Relaxed point defects in Ga12P11Sb (Cm)

Each is one defect in a periodic cell, named by the atoms that it adds and removes. Nearby atoms may have rearranged, and its site needn't be the most stable one. Unless it was free, the lattice is the bulk crystal's, which may come from another functional.

One interstitial P atom (Ga36P34Sb3, charge +3), loosely relaxed in r2SCAN+rVV10:
73
Lattice="0 11.6034 0 10.0533 5.8017 -0.0003 0.0004 0 -12.7745" pbc="T T T"
P 9.992 13.547 -11.053
Sb 8.968 7.721 -10.461
Sb 8.928 11.317 -10.466
P 2.358 3.807 -10.42
P 5.44 5.827 -10.428
P 2.134 7.774 -10.433
P 5.443 9.67 -10.413
P 2.385 11.695 -10.428
P 5.63 13.562 -10.431
Sb 8.988 15.777 -10.433
Ga 4.518 3.844 -9.554
Ga 4.538 11.666 -9.553
Ga 1.308 1.935 -9.472
Ga 4.452 7.744 -9.5
Ga 1.328 5.634 -9.448
Ga 1.385 9.86 -9.443
Ga 7.714 13.511 -9.44
Ga 7.431 6.02 -9.297
Ga 7.442 9.429 -9.287
P 4.501 3.875 -7.195
P 4.479 7.755 -7.164
P 4.507 11.637 -7.195
P 1.16 1.944 -7.144
P 1.175 5.803 -7.133
P 1.186 9.702 -7.126
P 7.857 13.56 -7.129
P 7.778 5.836 -7.043
P 7.789 9.673 -7.039
Ga 2.292 3.857 -6.356
Ga 2.266 7.749 -6.351
Ga 8.979 11.621 -6.384
Ga 5.598 13.559 -6.363
Ga 8.987 15.5 -6.388
Ga 5.533 5.806 -6.32
Ga 8.983 7.752 -6.348
Ga 5.538 9.705 -6.323
Ga 2.3 11.644 -6.344
P 2.278 3.865 -4.005
P 5.552 5.816 -3.986
P 2.246 7.741 -3.998
P 8.974 7.74 -4.005
P 5.544 9.684 -3.992
P 2.281 11.626 -3.994
P 8.961 11.602 -4.023
P 5.598 13.553 -4.005
P 8.971 15.488 -4.026
Ga 1.154 5.789 -3.253
Ga 7.801 5.815 -3.313
Ga 1.161 9.697 -3.253
Ga 7.792 9.664 -3.32
Ga 7.836 13.551 -3.282
Ga 1.159 1.945 -3.228
Ga 4.49 3.871 -3.188
Ga 4.463 7.749 -3.195
Ga 4.496 11.63 -3.187
P 7.773 5.842 -0.955
P 7.763 9.664 -0.964
P 1.154 1.954 -0.86
P 1.172 5.791 -0.871
P 1.18 9.716 -0.876
P 7.83 13.563 -0.902
P 4.495 3.877 -0.813
P 4.489 7.757 -0.818
P 4.499 11.635 -0.813
Ga 8.931 7.759 -0.292
Ga 8.943 11.567 -0.331
Ga 8.959 15.543 -0.303
Ga 5.588 5.82 -0.053
Ga 2.26 7.755 -0.109
Ga 2.268 3.863 -0.036
Ga 5.586 9.689 -0.044
Ga 2.272 11.646 -0.043
Ga 5.623 13.557 -0.043

One interstitial P atom (Ga36P34Sb3, charge -1), loosely relaxed in r2SCAN+rVV10:
73
Lattice="0 11.6034 0 10.0533 5.8017 -0.0003 0.0004 0 -12.7745" pbc="T T T"
Ga 5.612 9.669 -12.761
Ga 5.564 5.785 -12.749
Ga 2.219 11.599 -12.741
Ga 5.578 13.529 -12.723
P 2.41 7.982 -10.583
P 2.254 3.906 -10.435
P 5.485 5.795 -10.358
Sb 8.912 7.735 -10.367
P 5.602 9.71 -10.381
P 2.257 11.672 -10.364
Sb 8.912 15.472 -10.393
Sb 9.03 11.633 -10.347
P 5.501 13.543 -10.343
Ga 1.47 6.054 -9.767
Ga 4.509 7.788 -9.591
Ga 4.446 11.587 -9.575
Ga 4.391 3.864 -9.53
Ga 1.264 9.725 -9.521
Ga 1.245 2.005 -9.45
Ga 7.604 5.794 -9.411
Ga 7.699 9.711 -9.37
Ga 7.627 13.515 -9.417
P 2.209 5.995 -7.627
P 0.473 4.73 -7.336
P 4.513 7.765 -7.211
P 1.083 9.619 -7.168
P 4.469 11.538 -7.188
P 1.099 1.638 -7.124
P 4.329 3.775 -7.141
P 7.688 5.727 -7.086
P 7.731 9.578 -7.056
P 7.762 13.478 -7.082
Ga 5.424 5.741 -6.382
Ga 8.896 7.636 -6.377
Ga 2.293 7.844 -6.363
Ga 2.268 11.436 -6.355
Ga 5.513 13.496 -6.354
Ga 8.885 15.424 -6.383
Ga 5.557 9.627 -6.339
Ga 8.814 11.534 -6.254
Ga 2.109 3.54 -6.219
P 5.513 5.76 -4.012
P 2.228 7.714 -4.01
P 8.921 7.699 -4.002
P 5.537 9.65 -3.977
P 2.245 11.56 -3.995
P 5.534 13.493 -3.978
P 8.912 15.443 -4.012
P 2.227 3.811 -3.912
P 8.904 11.591 -3.93
Ga 7.758 5.775 -3.263
Ga 1.102 1.872 -3.195
Ga 1.113 5.777 -3.222
Ga 4.462 7.706 -3.193
Ga 7.776 9.634 -3.23
Ga 1.103 9.655 -3.238
Ga 7.76 13.524 -3.214
Ga 4.461 3.823 -3.146
Ga 4.448 11.57 -3.133
P 1.157 5.821 -0.853
P 7.757 5.802 -0.901
P 1.105 9.703 -0.886
P 7.809 9.676 -0.88
P 7.77 13.538 -0.868
P 1.122 1.911 -0.837
P 4.463 3.847 -0.778
P 4.506 7.734 -0.83
P 4.457 11.595 -0.76
Ga 8.914 7.724 -0.17
Ga 8.946 11.618 -0.156
Ga 8.907 15.478 -0.192
Ga 2.264 7.806 -0.127
Ga 2.223 3.85 -0.018

One interstitial P atom (Ga36P34Sb3, charge -3), loosely relaxed in r2SCAN+rVV10:
73
Lattice="0 11.6034 0 10.0533 5.8017 -0.0003 0.0004 0 -12.7745" pbc="T T T"
Ga 2.283 3.852 -12.732
Ga 2.342 7.732 -12.702
Ga 5.639 9.662 -12.727
Ga 2.259 11.615 -12.734
P 4.414 5.589 -10.992
P 6.272 6.847 -10.552
P 2.418 3.836 -10.373
P 5.619 9.97 -10.37
Sb 9.129 11.622 -10.395
P 2.296 11.685 -10.352
P 5.623 13.557 -10.434
Sb 8.926 15.672 -10.378
Sb 8.893 7.569 -10.306
P 2.441 7.837 -10.315
Ga 4.47 11.77 -9.591
Ga 1.222 2.05 -9.529
Ga 4.779 3.88 -9.512
Ga 1.492 5.815 -9.531
Ga 4.645 8.054 -9.487
Ga 1.299 9.729 -9.51
Ga 7.77 9.693 -9.481
Ga 7.771 13.571 -9.522
Ga 6.889 5.134 -9.136
P 1.194 5.833 -7.159
P 4.473 11.655 -7.209
P 7.816 13.589 -7.154
P 1.142 1.956 -7.142
P 4.412 3.898 -7.148
P 7.793 5.834 -7.066
P 4.503 7.795 -7.138
P 1.153 9.721 -7.136
P 7.836 9.729 -7.117
Ga 2.271 7.785 -6.359
Ga 8.959 7.773 -6.387
Ga 5.602 9.736 -6.368
Ga 8.979 11.666 -6.392
Ga 5.576 13.582 -6.407
Ga 8.946 15.52 -6.374
Ga 2.218 3.861 -6.324
Ga 5.567 5.81 -6.324
Ga 2.263 11.652 -6.346
P 5.598 13.514 -4.051
P 2.188 3.867 -3.983
P 5.523 5.795 -3.971
P 8.946 7.742 -4.009
P 2.251 7.758 -3.991
P 5.594 9.7 -4.009
P 2.263 11.622 -3.975
P 8.982 11.622 -3.998
P 8.975 15.482 -4.001
Ga 4.427 3.793 -3.271
Ga 7.79 5.802 -3.261
Ga 7.824 13.555 -3.25
Ga 1.114 1.93 -3.159
Ga 1.166 5.826 -3.162
Ga 4.472 7.78 -3.188
Ga 1.158 9.687 -3.167
Ga 7.829 9.685 -3.228
Ga 4.485 11.613 -3.166
P 4.435 3.738 -0.962
P 7.813 5.81 -0.921
P 7.835 9.686 -0.877
P 7.821 13.545 -0.899
P 1.147 1.925 -0.81
P 1.216 5.815 -0.802
P 4.527 7.756 -0.839
P 1.186 9.661 -0.804
P 4.493 11.575 -0.801
Ga 5.555 5.684 -0.202
Ga 8.989 11.619 -0.18
Ga 8.957 15.488 -0.17
Ga 8.952 7.75 -0.086
Ga 5.597 13.518 -0.031

One interstitial P atom (Ga36P34Sb3, charge +2, atomic moments summing to 0.5 μB), loosely relaxed in r2SCAN+rVV10:
73
Lattice="0 11.6034 0 10.0533 5.8017 -0.0003 0.0004 0 -12.7745" pbc="T T T"
P 10.001 13.563 -11.02
Sb 8.965 7.733 -10.457
P 2.343 3.797 -10.409
P 5.46 5.83 -10.426
P 2.206 7.731 -10.405
P 5.479 9.689 -10.423
Sb 8.926 11.349 -10.435
P 2.37 11.653 -10.417
P 5.605 13.563 -10.425
Sb 8.962 15.766 -10.439
Ga 4.506 3.853 -9.569
Ga 4.528 11.661 -9.566
Ga 1.307 1.913 -9.485
Ga 1.344 5.662 -9.459
Ga 4.461 7.772 -9.543
Ga 1.37 9.793 -9.455
Ga 7.706 13.527 -9.465
Ga 7.451 6.029 -9.304
Ga 7.465 9.453 -9.306
P 1.161 1.94 -7.15
P 4.493 3.882 -7.203
P 4.483 7.761 -7.184
P 4.503 11.637 -7.202
P 1.177 5.797 -7.133
P 1.181 9.695 -7.129
P 7.842 13.561 -7.14
P 7.78 5.837 -7.046
P 7.789 9.679 -7.048
Ga 2.285 3.858 -6.352
Ga 2.272 7.744 -6.355
Ga 8.981 7.757 -6.357
Ga 8.979 11.629 -6.388
Ga 5.592 13.564 -6.372
Ga 8.98 15.491 -6.391
Ga 5.531 5.817 -6.329
Ga 5.539 9.702 -6.33
Ga 2.294 11.636 -6.349
P 2.27 3.862 -3.997
P 5.548 5.816 -3.992
P 2.249 7.738 -3.997
P 8.977 7.744 -4.013
P 5.544 9.684 -3.994
P 2.276 11.621 -3.996
P 8.96 11.607 -4.025
P 5.588 13.555 -4.013
P 8.966 15.486 -4.028
Ga 7.799 5.82 -3.321
Ga 7.794 9.668 -3.318
Ga 7.825 13.549 -3.277
Ga 1.158 1.938 -3.216
Ga 4.485 3.872 -3.185
Ga 1.15 5.79 -3.238
Ga 4.465 7.749 -3.187
Ga 1.157 9.69 -3.245
Ga 4.493 11.631 -3.185
P 7.779 5.846 -0.972
P 7.776 9.675 -0.968
P 1.172 5.791 -0.86
P 1.177 9.701 -0.87
P 7.828 13.565 -0.906
P 1.155 1.943 -0.848
P 4.491 3.881 -0.81
P 4.492 7.76 -0.815
P 4.498 11.637 -0.811
Ga 8.925 7.761 -0.287
Ga 8.946 11.581 -0.286
Ga 8.953 15.545 -0.29
Ga 5.601 5.823 -0.052
Ga 2.261 7.747 -0.073
Ga 5.601 9.691 -0.05
Ga 2.263 3.862 -0.023
Ga 2.27 11.627 -0.033
Ga 5.624 13.562 -0.037

One interstitial P atom (Ga36P34Sb3, charge -2, atomic moments summing to 0.5 μB), loosely relaxed in r2SCAN+rVV10:
73
Lattice="0 11.6034 0 10.0533 5.8017 -0.0003 0.0004 0 -12.7745" pbc="T T T"
Ga 2.258 11.622 -12.75
Ga 2.262 3.846 -12.737
Ga 2.33 7.731 -12.71
Ga 5.635 9.657 -12.72
P 4.425 5.592 -11.007
P 6.181 6.885 -10.548
P 2.347 3.815 -10.366
P 5.597 9.973 -10.356
Sb 9.108 11.561 -10.397
P 2.308 11.672 -10.365
P 5.635 13.576 -10.421
Sb 8.936 15.615 -10.393
Sb 8.881 7.515 -10.304
P 2.415 7.835 -10.32
Ga 4.679 3.866 -9.562
Ga 4.48 11.787 -9.578
Ga 1.218 1.987 -9.519
Ga 1.463 5.821 -9.526
Ga 7.735 9.634 -9.462
Ga 1.302 9.735 -9.505
Ga 7.782 13.524 -9.51
Ga 4.593 8.094 -9.445
Ga 6.981 5.246 -9.178
P 4.478 3.929 -7.185
P 1.2 5.85 -7.16
P 4.491 11.678 -7.198
P 7.838 13.591 -7.153
P 1.161 1.966 -7.146
P 7.82 5.859 -7.052
P 4.5 7.82 -7.11
P 1.16 9.736 -7.137
P 7.831 9.731 -7.113
Ga 2.259 3.887 -6.366
Ga 8.976 7.796 -6.37
Ga 8.989 11.661 -6.394
Ga 5.602 13.596 -6.4
Ga 8.961 15.529 -6.367
Ga 5.591 5.849 -6.313
Ga 2.268 7.8 -6.343
Ga 5.603 9.755 -6.339
Ga 2.279 11.66 -6.341
P 2.207 3.868 -4.017
P 5.536 5.801 -3.964
P 8.955 7.746 -3.998
P 2.251 7.762 -3.982
P 5.592 9.709 -3.986
P 2.276 11.621 -3.974
P 8.994 11.613 -4.009
P 5.612 13.522 -4.049
P 8.979 15.476 -3.997
Ga 4.434 3.798 -3.278
Ga 7.802 5.799 -3.257
Ga 7.838 13.542 -3.251
Ga 1.13 1.933 -3.174
Ga 1.176 5.818 -3.175
Ga 4.473 7.782 -3.183
Ga 1.16 9.692 -3.169
Ga 7.831 9.683 -3.224
Ga 4.495 11.628 -3.15
P 4.413 3.712 -0.973
P 7.792 5.794 -0.915
P 7.828 9.663 -0.871
P 7.829 13.531 -0.897
P 1.124 1.924 -0.816
P 1.207 5.809 -0.807
P 4.519 7.751 -0.835
P 1.185 9.665 -0.805
P 4.498 11.581 -0.784
Ga 5.521 5.654 -0.232
Ga 8.984 11.598 -0.188
Ga 8.957 15.481 -0.192
Ga 8.93 7.72 -0.093
Ga 5.613 13.52 -0.028

One interstitial Sb atom (Ga36P33Sb4, charge +1), loosely relaxed in r2SCAN+rVV10:
73
Lattice="0 11.6034 0 10.0533 5.8017 -0.0003 0.0004 0 -12.7745" pbc="T T T"
Ga 5.6 13.504 -12.769
P 2.35 3.802 -10.488
P 2.356 7.93 -10.513
P 5.497 5.804 -10.391
Sb 8.89 7.806 -10.416
P 5.491 9.696 -10.416
P 2.242 11.633 -10.388
Sb 9.011 11.701 -10.359
P 5.541 13.488 -10.388
Sb 8.885 15.528 -10.408
Ga 1.625 5.904 -9.81
Ga 4.501 3.829 -9.593
Ga 4.484 7.758 -9.581
Ga 4.417 11.598 -9.579
Ga 1.235 1.949 -9.509
Ga 1.217 9.721 -9.511
Ga 7.605 5.867 -9.433
Ga 7.555 9.733 -9.431
Ga 7.62 13.594 -9.389
Sb 0.111 4.599 -7.908
P 2.252 5.881 -7.505
P 4.607 3.74 -7.211
P 4.445 7.697 -7.208
P 1.097 9.704 -7.161
P 4.429 11.58 -7.199
P 1.111 1.925 -7.133
P 7.761 5.755 -7.112
P 7.54 9.544 -7.075
P 7.785 13.515 -7.081
Ga 5.535 5.76 -6.373
Ga 8.859 7.682 -6.358
Ga 8.918 15.445 -6.353
Ga 2.473 3.751 -6.325
Ga 2.237 7.859 -6.325
Ga 5.377 9.616 -6.317
Ga 2.236 11.594 -6.329
Ga 5.588 13.441 -6.324
Ga 8.622 11.524 -6.242
P 2.26 3.845 -3.997
P 5.537 5.781 -4.018
P 2.22 7.731 -3.989
P 8.924 7.714 -4.003
P 5.51 9.66 -3.974
P 2.234 11.582 -3.983
P 8.915 11.572 -3.953
P 5.55 13.49 -3.974
P 8.919 15.445 -3.997
Ga 1.131 5.779 -3.25
Ga 7.772 5.781 -3.262
Ga 7.758 9.634 -3.25
Ga 1.116 1.907 -3.235
Ga 4.487 3.843 -3.181
Ga 4.454 7.708 -3.19
Ga 1.101 9.667 -3.216
Ga 7.779 13.514 -3.218
Ga 4.437 11.584 -3.136
P 1.125 1.913 -0.873
P 1.174 5.777 -0.869
P 7.772 5.778 -0.91
P 7.773 9.642 -0.896
P 1.117 9.679 -0.866
P 7.806 13.494 -0.864
P 4.506 3.837 -0.816
P 4.476 7.719 -0.827
P 4.448 11.592 -0.777
Ga 8.918 7.707 -0.215
Ga 8.968 11.541 -0.223
Ga 8.918 15.454 -0.205
Ga 2.273 3.815 -0.079
Ga 2.242 7.765 -0.099
Ga 5.579 5.789 -0.005
Ga 5.569 9.659 -0.015
Ga 2.213 11.599 0

One interstitial Sb atom (Ga36P33Sb4, charge +3), relaxed in r2SCAN+rVV10:
73
Lattice="0 11.6034 0 10.0533 5.8017 -0.0003 0.0004 0 -12.7745" pbc="T T T"
Sb 8.912 7.654 -10.465
P 2.358 7.864 -10.486
P 5.411 9.672 -10.488
P 2.354 11.455 -10.482
Sb 8.925 11.721 -10.462
P 2.249 3.867 -10.382
P 5.506 5.794 -10.404
P 5.499 13.539 -10.404
Sb 8.92 15.485 -10.437
Ga 1.398 1.677 -9.577
Ga 4.456 3.867 -9.56
Ga 1.405 6.036 -9.579
Ga 4.482 7.72 -9.582
Ga 4.478 11.62 -9.576
Ga 1.239 9.655 -9.496
Ga 7.43 9.685 -9.536
Ga 7.577 5.756 -9.377
Ga 7.573 13.61 -9.38
Sb 10.007 9.672 -8.653
P 4.496 3.873 -7.197
P 4.488 7.729 -7.217
P 1.141 9.66 -7.158
P 4.489 11.62 -7.216
P 1.18 1.885 -7.148
P 1.183 5.832 -7.15
P 7.777 5.781 -7.079
P 7.794 9.67 -7.109
P 7.776 13.572 -7.082
Ga 5.479 9.669 -6.353
Ga 2.333 3.862 -6.315
Ga 5.549 5.801 -6.329
Ga 8.931 7.664 -6.317
Ga 2.311 7.802 -6.331
Ga 2.303 11.522 -6.331
Ga 8.932 11.686 -6.316
Ga 5.55 13.55 -6.326
Ga 8.956 15.476 -6.35
P 2.261 3.859 -3.979
P 5.555 5.79 -3.989
P 2.267 7.731 -3.996
P 8.962 7.723 -3.986
P 5.57 9.667 -4.017
P 2.262 11.587 -3.994
P 8.96 11.609 -3.984
P 5.553 13.542 -3.987
P 8.951 15.467 -4.004
Ga 7.794 5.79 -3.268
Ga 7.81 9.666 -3.292
Ga 7.792 13.542 -3.264
Ga 1.157 1.921 -3.231
Ga 4.473 3.865 -3.152
Ga 1.157 5.797 -3.231
Ga 4.487 7.726 -3.197
Ga 1.133 9.658 -3.245
Ga 4.483 11.604 -3.198
P 1.168 1.929 -0.862
P 1.163 5.806 -0.862
P 7.792 5.812 -0.911
P 1.136 9.668 -0.89
P 7.79 9.679 -0.934
P 7.788 13.551 -0.907
P 4.476 3.873 -0.775
P 4.484 7.733 -0.834
P 4.481 11.615 -0.835
Ga 8.955 7.756 -0.305
Ga 8.949 11.604 -0.299
Ga 8.936 15.483 -0.244
Ga 2.25 7.757 -0.093
Ga 5.579 9.676 -0.098
Ga 2.25 11.578 -0.09
Ga 2.232 3.87 -0.036
Ga 5.597 5.811 -0.019
Ga 5.593 13.538 -0.02

One interstitial Sb atom (Ga36P33Sb4, charge -1), loosely relaxed in r2SCAN+rVV10:
73
Lattice="0 11.6034 0 10.0533 5.8017 -0.0003 0.0004 0 -12.7745" pbc="T T T"
Ga 5.595 9.667 -12.76
Ga 5.568 5.789 -12.737
Ga 2.208 11.584 -12.728
Ga 5.566 13.521 -12.714
P 2.423 8.038 -10.625
P 2.259 3.913 -10.46
Sb 8.905 7.756 -10.352
P 5.587 9.716 -10.383
P 2.241 11.682 -10.352
Sb 9.019 11.662 -10.373
Sb 8.899 15.488 -10.393
P 5.488 5.805 -10.349
P 5.484 13.543 -10.34
Ga 1.488 6.096 -9.842
Ga 4.502 7.793 -9.583
Ga 4.431 11.587 -9.571
Ga 4.389 3.876 -9.529
Ga 1.248 9.731 -9.523
Ga 1.24 2.026 -9.434
Ga 7.604 5.813 -9.404
Ga 7.677 9.737 -9.367
Ga 7.609 13.533 -9.419
P 2.476 6.029 -7.778
Sb 0.442 4.671 -7.465
P 4.56 7.792 -7.206
P 1.075 9.557 -7.175
P 4.457 11.542 -7.182
P 1.135 1.597 -7.099
P 4.369 3.793 -7.136
P 7.716 5.743 -7.084
P 7.687 13.533 -7.083
P 7.73 9.603 -7.036
Ga 5.466 5.76 -6.373
Ga 8.917 7.65 -6.362
Ga 2.318 7.788 -6.397
Ga 8.879 15.427 -6.38
Ga 5.56 9.655 -6.315
Ga 2.261 11.367 -6.348
Ga 5.47 13.504 -6.331
Ga 2.244 3.451 -6.153
Ga 8.71 11.648 -6.199
P 5.523 5.753 -4.006
P 2.222 7.679 -4.036
P 8.923 7.706 -3.989
P 5.525 9.64 -3.964
P 2.237 11.532 -3.992
P 5.519 13.48 -3.964
P 8.902 15.439 -4.013
P 2.245 3.778 -3.869
P 8.88 11.591 -3.893
Ga 7.764 5.779 -3.255
Ga 1.096 9.624 -3.251
Ga 1.099 1.845 -3.181
Ga 1.108 5.752 -3.232
Ga 4.451 7.688 -3.199
Ga 7.761 9.626 -3.213
Ga 7.743 13.531 -3.203
Ga 4.476 3.819 -3.124
Ga 4.433 11.556 -3.122
P 1.145 5.81 -0.859
P 7.759 5.806 -0.891
P 1.095 9.696 -0.901
P 7.794 9.673 -0.87
P 7.752 13.546 -0.865
P 1.115 1.896 -0.827
P 4.476 3.85 -0.766
P 4.502 7.726 -0.838
P 4.442 11.591 -0.755
Ga 8.911 7.729 -0.156
Ga 2.257 7.804 -0.157
Ga 8.927 11.623 -0.178
Ga 8.902 15.476 -0.191
Ga 2.228 3.839 -0.037

One interstitial Sb atom (Ga36P33Sb4, charge -3), loosely relaxed in r2SCAN+rVV10:
73
Lattice="0 11.6034 0 10.0533 5.8017 -0.0003 0.0004 0 -12.7745" pbc="T T T"
Ga 2.217 3.863 -12.759
Ga 2.214 11.625 -12.769
Ga 5.567 13.528 -12.771
P 2.349 7.801 -10.467
P 5.543 9.679 -10.465
Sb 9.026 11.515 -10.468
P 2.282 3.861 -10.391
P 5.522 5.746 -10.425
Sb 8.925 7.678 -10.423
P 2.26 11.633 -10.392
P 5.538 13.494 -10.393
Sb 8.945 15.374 -10.407
Ga 4.458 3.815 -9.571
Ga 4.542 7.737 -9.647
Ga 4.447 11.568 -9.602
Ga 7.636 5.72 -9.478
Ga 1.303 9.666 -9.528
Ga 1.25 1.95 -9.433
Ga 1.455 5.886 -9.431
Ga 7.616 9.615 -9.418
Ga 7.673 13.391 -9.444
Sb 0.066 4.658 -7.492
P 2.683 6.262 -7.376
P 4.499 7.614 -7.312
P 4.506 3.744 -7.198
P 7.778 5.754 -7.164
P 1.108 9.661 -7.192
P 4.464 11.512 -7.218
P 1.189 1.775 -7.096
P 7.646 9.488 -7.114
P 7.729 13.566 -7.114
Ga 8.906 15.485 -6.452
Ga 2.287 3.931 -6.383
Ga 5.578 5.729 -6.431
Ga 8.926 7.647 -6.447
Ga 5.459 9.528 -6.4
Ga 2.256 11.485 -6.391
Ga 5.534 13.435 -6.392
Ga 1.412 7.64 -6.121
Ga 9.354 12.337 -6.029
P 8.933 7.701 -4.058
P 8.928 15.446 -4.056
P 2.223 3.898 -4.013
P 5.537 5.778 -4.048
P 5.506 9.644 -4.032
P 2.23 11.576 -4.018
P 5.512 13.504 -4.023
P 2.213 7.736 -3.931
P 8.9 11.612 -3.899
Ga 1.128 1.936 -3.277
Ga 7.784 5.773 -3.303
Ga 7.752 9.624 -3.349
Ga 7.744 13.547 -3.256
Ga 4.435 3.851 -3.205
Ga 4.45 7.715 -3.211
Ga 1.104 9.668 -3.205
Ga 4.437 11.574 -3.183
Ga 1.105 5.809 -3.145
P 7.759 9.652 -0.985
P 1.129 1.941 -0.888
P 7.777 5.801 -0.937
P 1.118 9.698 -0.851
P 7.743 13.586 -0.924
P 4.445 3.853 -0.819
P 1.103 5.804 -0.796
P 4.458 7.707 -0.836
P 4.448 11.592 -0.813
Ga 8.915 7.746 -0.224
Ga 8.833 11.619 -0.235
Ga 8.913 15.485 -0.192
Ga 5.579 9.647 -0.052
Ga 5.578 5.775 -0.022
Ga 2.221 7.76 -0.035

One interstitial Sb atom (Ga36P33Sb4, charge +2, atomic moments summing to 0.5 μB), relaxed in r2SCAN+rVV10:
73
Lattice="0 11.6034 0 10.0533 5.8017 -0.0003 0.0004 0 -12.7745" pbc="T T T"
P 2.339 7.859 -10.475
P 5.425 9.66 -10.48
P 2.334 11.481 -10.469
Sb 8.949 11.693 -10.455
P 2.348 3.866 -10.424
P 5.535 5.807 -10.403
Sb 8.933 7.706 -10.447
P 5.531 13.507 -10.404
Sb 8.915 15.499 -10.432
Ga 1.434 1.775 -9.598
Ga 4.519 3.856 -9.59
Ga 1.465 5.961 -9.601
Ga 4.471 7.718 -9.584
Ga 4.468 11.6 -9.579
Ga 1.236 9.665 -9.5
Ga 7.431 9.71 -9.48
Ga 7.61 5.802 -9.389
Ga 7.61 13.592 -9.395
Sb 10.004 9.711 -8.568
P 1.172 1.89 -7.16
P 4.505 3.858 -7.213
P 1.19 5.834 -7.151
P 4.452 7.712 -7.214
P 1.132 9.659 -7.159
P 4.457 11.604 -7.214
P 7.772 5.785 -7.084
P 7.669 9.672 -7.077
P 7.774 13.557 -7.091
Ga 8.903 11.641 -6.352
Ga 8.946 15.47 -6.363
Ga 2.336 3.856 -6.327
Ga 5.54 5.794 -6.342
Ga 8.896 7.699 -6.335
Ga 2.293 7.795 -6.333
Ga 5.427 9.644 -6.316
Ga 2.276 11.536 -6.329
Ga 5.541 13.523 -6.343
P 2.269 3.855 -3.985
P 5.557 5.798 -3.998
P 2.256 7.73 -3.996
P 8.954 7.734 -3.995
P 5.53 9.668 -3.983
P 2.247 11.592 -3.989
P 8.957 11.598 -4.006
P 5.556 13.528 -3.999
P 8.946 15.466 -4.012
Ga 7.797 5.797 -3.271
Ga 7.786 9.669 -3.297
Ga 7.797 13.533 -3.272
Ga 1.147 1.927 -3.226
Ga 4.49 3.861 -3.175
Ga 1.15 5.79 -3.239
Ga 4.471 7.722 -3.183
Ga 1.127 9.66 -3.239
Ga 4.465 11.607 -3.183
P 1.174 1.938 -0.857
P 1.172 5.801 -0.869
P 7.803 5.82 -0.915
P 1.137 9.67 -0.885
P 7.785 9.682 -0.938
P 7.799 13.545 -0.913
P 4.514 3.872 -0.805
P 4.479 7.727 -0.824
P 4.476 11.618 -0.824
Ga 8.958 7.768 -0.284
Ga 8.957 11.597 -0.289
Ga 8.936 15.483 -0.237
Ga 2.28 3.874 -0.05
Ga 2.244 7.755 -0.078
Ga 5.576 9.673 -0.084
Ga 2.247 11.582 -0.07
Ga 5.61 5.813 -0.016
Ga 5.604 13.532 -0.016

One interstitial Sb atom (Ga36P33Sb4, charge -2, atomic moments summing to 0.5 μB), relaxed in r2SCAN+rVV10:
73
Lattice="0 11.6034 0 10.0533 5.8017 -0.0003 0.0004 0 -12.7745" pbc="T T T"
Ga 2.233 3.852 -12.772
Ga 2.212 11.621 -12.771
Ga 5.575 13.519 -12.773
P 2.369 7.842 -10.483
P 5.525 9.689 -10.468
P 2.307 3.853 -10.404
P 5.535 5.749 -10.432
Sb 8.928 7.71 -10.435
Sb 9.017 11.546 -10.404
P 2.254 11.639 -10.389
P 5.543 13.489 -10.392
Sb 8.945 15.405 -10.409
Ga 4.557 7.734 -9.657
Ga 4.479 3.817 -9.579
Ga 4.438 11.576 -9.594
Ga 1.247 1.958 -9.45
Ga 7.647 5.754 -9.477
Ga 1.514 5.904 -9.522
Ga 1.292 9.681 -9.513
Ga 7.585 9.612 -9.429
Ga 7.662 13.446 -9.43
Sb 0.035 4.639 -7.584
P 2.632 6.229 -7.407
P 4.464 7.599 -7.32
P 4.522 3.74 -7.202
P 7.767 5.749 -7.162
P 1.1 9.684 -7.175
P 4.448 11.526 -7.213
P 1.149 1.82 -7.105
P 7.611 9.479 -7.125
P 7.728 13.562 -7.108
Ga 2.314 3.907 -6.399
Ga 5.573 5.728 -6.422
Ga 8.882 7.644 -6.43
Ga 5.423 9.531 -6.394
Ga 2.248 11.524 -6.367
Ga 5.54 13.43 -6.366
Ga 8.895 15.482 -6.434
Ga 1.394 7.643 -6.112
Ga 9.351 12.304 -6.045
P 2.221 3.888 -4.021
P 5.537 5.77 -4.045
P 8.922 7.695 -4.048
P 5.502 9.642 -4.027
P 2.227 11.578 -4.004
P 5.527 13.498 -4.004
P 8.927 15.437 -4.044
P 2.218 7.728 -3.932
P 8.905 11.594 -3.905
Ga 1.119 1.932 -3.27
Ga 7.781 5.762 -3.296
Ga 7.747 9.623 -3.331
Ga 4.437 3.844 -3.206
Ga 4.455 7.708 -3.21
Ga 1.104 9.662 -3.204
Ga 4.435 11.574 -3.176
Ga 7.76 13.529 -3.235
Ga 1.107 5.803 -3.148
P 7.772 9.655 -0.961
P 1.133 1.939 -0.887
P 7.779 5.792 -0.936
P 1.121 9.692 -0.851
P 7.766 13.553 -0.894
P 4.456 3.844 -0.822
P 1.134 5.799 -0.796
P 4.475 7.708 -0.837
P 4.446 11.592 -0.809
Ga 8.919 7.734 -0.231
Ga 8.893 11.596 -0.213
Ga 8.917 15.476 -0.195
Ga 2.24 7.765 -0.052
Ga 5.581 9.653 -0.054
Ga 5.583 5.771 -0.028
